Relaxed structures: P4/mmm FePd(100) on Fm-3m Cu(100)

4 cells of FePd(100) on 6 of Cu(100), with [001] along [001]; the film is strained by −0.9% and −4.1% in the plane and +2.7% along its normal. The learned potential PET-MAD placed the film on the substrate, for up to three pairs of terminations. DFT then relaxed up to 6 Å on each side of the interface, with the rest of the substrate held and the rest of the film rigid, and the same atoms of each slab alone.

The interface (42 Cu, 20 Fe and 20 Pd atoms), relaxed in r2SCAN+rVV10:
82
Lattice="2.5239 2.5239 0 -7.5718 7.5718 0 0 0 38.4" pbc="T T F"
Cu 0 2.523 6.71
Cu 2.524 2.523 6.71
Cu -2.524 5.047 6.71
Cu 0 5.047 6.71
Cu -5.048 7.57 6.71
Cu -2.524 7.571 6.71
Cu 1.261 1.261 8.428
Cu -1.263 3.784 8.428
Cu 1.261 3.784 8.428
Cu -3.787 6.308 8.428
Cu -1.263 6.308 8.428
Cu -3.787 8.832 8.428
Cu 0.001 0.001 10.206
Cu -2.523 2.525 10.206
Cu 0.001 2.525 10.206
Cu -5.047 5.049 10.206
Cu -2.523 5.049 10.206
Cu -5.047 7.573 10.206
Cu -1.262 1.262 11.959
Cu 1.262 1.262 11.959
Cu -3.786 3.786 11.959
Cu -1.262 3.786 11.959
Cu -6.31 6.31 11.959
Cu -3.786 6.31 11.959
Cu 0 0 13.73
Cu -2.52 2.519 13.723
Cu -0.002 2.526 13.726
Cu -2.524 5.048 13.72
Cu -5.053 5.053 13.723
Cu -5.046 7.57 13.726
Cu 1.261 1.262 15.467
Cu -3.787 3.786 15.469
Cu -1.252 3.776 15.501
Cu 1.243 3.804 15.522
Cu -6.292 6.292 15.521
Cu -3.797 6.32 15.501
Cu 0 0 17.054
Cu -5.027 5.026 17.175
Cu -0.023 5.071 17.175
Cu -2.524 5.048 17.329
Cu 0.066 2.458 17.635
Cu -5.115 7.639 17.632
Fe -3.788 3.789 19.11
Fe -0.003 0.004 19.336
Fe -1.906 1.907 19.325
Fe -5.672 5.673 19.323
Pd 0.309 2.216 20.555
Pd -1.593 4.118 20.56
Pd -3.461 5.987 20.559
Pd -5.362 7.888 20.555
Fe -0.003 0.004 21.969
Fe -1.905 1.907 21.964
Fe -3.789 3.791 21.982
Fe -5.672 5.674 21.963
Pd 0.312 2.214 23.333
Pd -1.58 4.106 23.343
Pd -3.473 5.999 23.342
Pd -5.365 7.891 23.333
Fe -0.003 0.005 24.703
Fe -1.896 1.898 24.703
Fe -3.789 3.791 24.703
Fe -5.682 5.684 24.703
Pd 0.312 2.213 26.09
Pd -1.581 4.106 26.09
Pd -3.474 5.999 26.09
Pd -5.366 7.892 26.09
Fe -0.003 0.005 27.477
Fe -1.896 1.898 27.477
Fe -3.789 3.791 27.477
Fe -5.682 5.684 27.477
Pd 0.312 2.213 28.863
Pd -1.581 4.106 28.863
Pd -3.474 5.999 28.863
Pd -5.366 7.892 28.863
Fe -0.003 0.005 30.25
Fe -1.896 1.898 30.25
Fe -3.789 3.791 30.25
Fe -5.682 5.684 30.25
Pd 0.312 2.213 31.636
Pd -1.581 4.106 31.636
Pd -3.474 5.999 31.636
Pd -5.366 7.892 31.636

The strained slab of P4/mmm FePd(100) alone (20 Fe and 20 Pd atoms), relaxed in r2SCAN+rVV10:
40
Lattice="2.5239 2.5239 0 -7.5718 7.5718 0 0 0 25.6" pbc="T T F"
Fe -0.001 0.004 6.76
Fe -1.894 1.897 6.76
Fe -3.787 3.79 6.76
Fe -5.68 5.683 6.76
Pd 0.314 2.213 7.925
Pd -1.579 4.106 7.925
Pd -3.472 5.999 7.925
Pd -5.365 7.892 7.925
Fe -0.001 0.004 9.306
Fe -1.894 1.897 9.306
Fe -3.787 3.79 9.306
Fe -5.68 5.683 9.306
Pd 0.314 2.212 10.722
Pd -1.579 4.105 10.722
Pd -3.472 5.998 10.722
Pd -5.365 7.891 10.722
Fe -0.002 0.004 12.107
Fe -1.895 1.897 12.107
Fe -3.788 3.79 12.107
Fe -5.681 5.683 12.107
Pd 0.314 2.212 13.493
Pd -1.579 4.105 13.493
Pd -3.472 5.998 13.493
Pd -5.365 7.891 13.493
Fe -0.002 0.004 14.88
Fe -1.895 1.897 14.88
Fe -3.788 3.79 14.88
Fe -5.681 5.683 14.88
Pd 0.314 2.212 16.266
Pd -1.579 4.105 16.266
Pd -3.472 5.998 16.266
Pd -5.365 7.891 16.266
Fe -0.002 0.004 17.653
Fe -1.895 1.897 17.653
Fe -3.788 3.79 17.653
Fe -5.681 5.683 17.653
Pd 0.314 2.212 19.04
Pd -1.579 4.105 19.04
Pd -3.472 5.998 19.04
Pd -5.365 7.891 19.04

The interface (42 Cu, 20 Fe and 20 Pd atoms), relaxed in r2SCAN+rVV10:
82
Lattice="2.5239 2.5239 0 -7.5718 7.5718 0 0 0 38.4" pbc="T T F"
Cu 0 2.523 6.662
Cu 2.524 2.523 6.662
Cu -2.524 5.047 6.662
Cu 0 5.047 6.662
Cu -5.048 7.57 6.662
Cu -2.524 7.571 6.662
Cu 1.261 1.261 8.38
Cu -1.263 3.784 8.38
Cu 1.261 3.784 8.38
Cu -3.787 6.308 8.38
Cu -1.263 6.308 8.38
Cu -3.787 8.832 8.38
Cu 0.001 0.001 10.157
Cu -2.523 2.525 10.157
Cu 0.001 2.525 10.157
Cu -5.047 5.049 10.157
Cu -2.523 5.049 10.157
Cu -5.047 7.573 10.157
Cu -1.262 1.262 11.911
Cu 1.262 1.262 11.911
Cu -3.786 3.786 11.911
Cu -1.262 3.786 11.911
Cu -6.31 6.31 11.911
Cu -3.786 6.31 11.911
Cu -0.003 0.003 13.674
Cu -2.522 2.522 13.685
Cu 0.003 2.522 13.675
Cu -5.046 5.046 13.669
Cu -2.525 5.049 13.671
Cu -5.049 7.572 13.666
Cu -1.26 3.784 15.418
Cu -6.307 6.307 15.41
Cu -1.24 1.24 15.473
Cu 1.253 1.271 15.453
Cu -3.81 3.81 15.454
Cu -3.778 6.302 15.45
Cu -2.533 2.533 16.995
Cu -5.077 5.077 17.117
Cu -7.532 7.532 17.113
Cu -5.046 7.57 17.261
Cu -0.035 2.558 17.514
Cu -2.495 5.019 17.466
Pd -3.749 8.796 19.157
Pd 1.912 3.135 19.338
Pd -1.828 6.874 19.314
Pd 0.045 5 19.351
Fe -2.168 4.69 20.645
Fe -4.076 6.599 20.586
Fe -5.935 8.457 20.595
Fe -0.275 2.797 20.652
Pd -3.744 8.79 22.03
Pd 1.939 3.108 22.095
Pd 0.041 5.005 22.11
Pd -1.856 6.902 22.084
Fe -0.27 2.792 23.48
Fe -2.172 4.695 23.478
Fe -4.066 6.588 23.46
Fe -5.945 8.467 23.462
Pd 1.935 3.112 24.853
Pd 0.042 5.005 24.853
Pd -1.851 6.897 24.853
Pd -3.744 8.79 24.853
Fe -0.274 2.796 26.24
Fe -2.167 4.689 26.24
Fe -4.06 6.582 26.24
Fe -5.953 8.475 26.24
Pd 1.935 3.112 27.626
Pd 0.042 5.005 27.626
Pd -1.851 6.897 27.626
Pd -3.744 8.79 27.626
Fe -0.274 2.796 29.013
Fe -2.167 4.689 29.013
Fe -4.06 6.582 29.013
Fe -5.953 8.475 29.013
Pd 1.935 3.112 30.4
Pd 0.042 5.005 30.4
Pd -1.851 6.897 30.4
Pd -3.744 8.79 30.4
Fe -0.274 2.796 31.786
Fe -2.167 4.689 31.786
Fe -4.06 6.582 31.786
Fe -5.953 8.475 31.786

The strained slab of P4/mmm FePd(100) alone (20 Fe and 20 Pd atoms), relaxed in r2SCAN+rVV10:
40
Lattice="2.5239 2.5239 0 -7.5718 7.5718 0 0 0 25.6" pbc="T T F"
Pd 1.935 3.109 6.58
Pd 0.042 5.002 6.58
Pd -1.851 6.895 6.58
Pd -3.744 8.788 6.58
Fe -0.274 2.794 7.92
Fe -2.167 4.686 7.92
Fe -4.06 6.58 7.92
Fe -5.953 8.472 7.92
Pd 1.935 3.109 9.343
Pd 0.042 5.002 9.343
Pd -1.851 6.895 9.343
Pd -3.744 8.788 9.343
Fe -0.274 2.794 10.742
Fe -2.167 4.686 10.742
Fe -4.06 6.58 10.742
Fe -5.953 8.472 10.742
Pd 1.935 3.109 12.107
Pd 0.042 5.002 12.107
Pd -1.851 6.895 12.107
Pd -3.744 8.788 12.107
Fe -0.274 2.794 13.493
Fe -2.167 4.687 13.493
Fe -4.06 6.58 13.493
Fe -5.952 8.473 13.493
Pd 1.935 3.109 14.88
Pd 0.042 5.002 14.88
Pd -1.851 6.895 14.88
Pd -3.744 8.788 14.88
Fe -0.274 2.794 16.266
Fe -2.167 4.687 16.266
Fe -4.06 6.58 16.266
Fe -5.952 8.473 16.266
Pd 1.935 3.109 17.653
Pd 0.042 5.002 17.653
Pd -1.851 6.895 17.653
Pd -3.744 8.788 17.653
Fe -0.274 2.794 19.04
Fe -2.167 4.687 19.04
Fe -4.06 6.58 19.04
Fe -5.952 8.473 19.04
